Relaxed point defects in Mg2TeSe (R3m)

Each is one defect in a periodic cell, named by the atoms that it adds and removes. Nearby atoms may have rearranged, and its site needn't be the most stable one. Unless it was free, the lattice is the bulk crystal's, which may come from another functional.

One interstitial Na atom (Mg48NaSe24Te24, charge +1), relaxed in r2SCAN+rVV10:
97
Lattice="4.3679 -12.609 -7.1566 8.7358 -10.0872 7.1566 -10.9197 -11.3481 0" pbc="T T T"
Mg 4.362 -12.612 -7.136
Se -2.231 -23.956 -4.584
Se -4.382 -20.179 -4.583
Se -0.032 -20.149 -4.6
Se 2.177 -16.394 -4.583
Se 6.545 -16.397 -4.577
Se -0.005 -12.618 -4.583
Se 4.355 -12.611 -4.574
Se 2.18 -8.834 -4.581
Se -2.196 -16.403 -4.484
Mg -2.199 -21.437 -3.858
Mg 2.151 -21.382 -3.864
Mg -4.397 -25.229 -3.83
Mg -0.083 -25.234 -3.84
Mg -6.565 -21.442 -3.832
Mg -4.405 -17.677 -3.806
Mg 0.015 -17.654 -3.809
Mg 4.367 -17.654 -3.843
Mg -2.172 -13.864 -3.803
Mg 2.18 -13.872 -3.844
Mg 0.002 -10.091 -3.844
Te 2.176 -29.011 -1.06
Te -0.006 -25.234 -1.063
Te 4.367 -25.24 -1.086
Te 2.191 -21.49 -1.093
Te -2.154 -21.42 -1.084
Te 6.549 -21.444 -1.063
Te 10.913 -21.449 -1.058
Te 4.368 -17.656 -1.053
Te 8.736 -17.662 -1.061
Te -6.563 -13.879 -1.057
Te 2.183 -13.873 -1.062
Te -4.42 -10.073 -1.087
Te -0.004 -10.093 -1.055
Te -2.191 -6.309 -1.063
Te 2.178 -6.305 -1.062
Te -4.376 -17.659 -1.034
Te 0.005 -17.646 -1.03
Te -2.186 -13.877 -1.025
Te 6.544 -13.879 -1.04
Te 4.358 -10.094 -1.044
Mg 2.189 -18.967 -0.054
Mg -2.228 -11.324 -0.054
Mg 4.343 -30.272 0.016
Mg 2.163 -26.5 0.013
Mg -4.338 -22.68 -0.046
Mg -0.002 -22.714 0.002
Mg 4.378 -22.703 0.006
Mg 8.727 -22.691 0.013
Mg -2.186 -18.913 0.014
Mg 6.555 -18.917 0.005
Mg 10.91 -18.926 0.013
Mg -4.385 -15.135 0.02
Mg 0.013 -15.122 0.02
Mg 4.355 -15.134 0.011
Mg 8.731 -15.145 0.012
Mg -6.576 -11.363 0.01
Mg 2.175 -11.36 0.009
Mg -4.367 -7.565 0
Mg 0.001 -7.567 0.003
Mg 4.352 -7.569 0.016
Mg -2.182 -3.797 0.013
Mg 2.172 -3.789 0.016
Mg 6.541 -26.487 0.169
Se 2.181 -19.074 2.514
Se -2.331 -11.28 2.515
Se 6.68 -11.274 2.526
Se 2.177 -26.492 2.571
Se 0.017 -22.73 2.565
Se 4.382 -22.743 2.565
Se -2.164 -18.889 2.578
Se 6.546 -18.921 2.571
Se -4.372 -15.138 2.583
Se 0.044 -15.102 2.611
Se 4.315 -15.112 2.606
Se 8.718 -15.148 2.576
Se 2.174 -11.404 2.604
Se -0.005 -7.572 2.569
Se 4.354 -7.577 2.58
Mg 2.177 -16.649 3.229
Mg -0.225 -12.484 3.23
Mg 4.575 -12.487 3.228
Mg -0.011 -27.752 3.315
Mg -2.135 -23.989 3.325
Mg 2.192 -23.98 3.321
Mg -0.04 -20.232 3.32
Mg 4.402 -20.235 3.298
Mg -4.352 -20.112 3.323
Mg -6.563 -16.4 3.317
Mg -2.185 -16.378 3.324
Mg 6.541 -16.404 3.318
Mg 2.174 -8.831 3.318
Na 2.174 -13.88 4.291
Te -0.012 -20.175 6.096
Te 2.168 -16.384 6.071
Te 4.347 -12.623 6.074
Te 8.723 -12.611 6.103
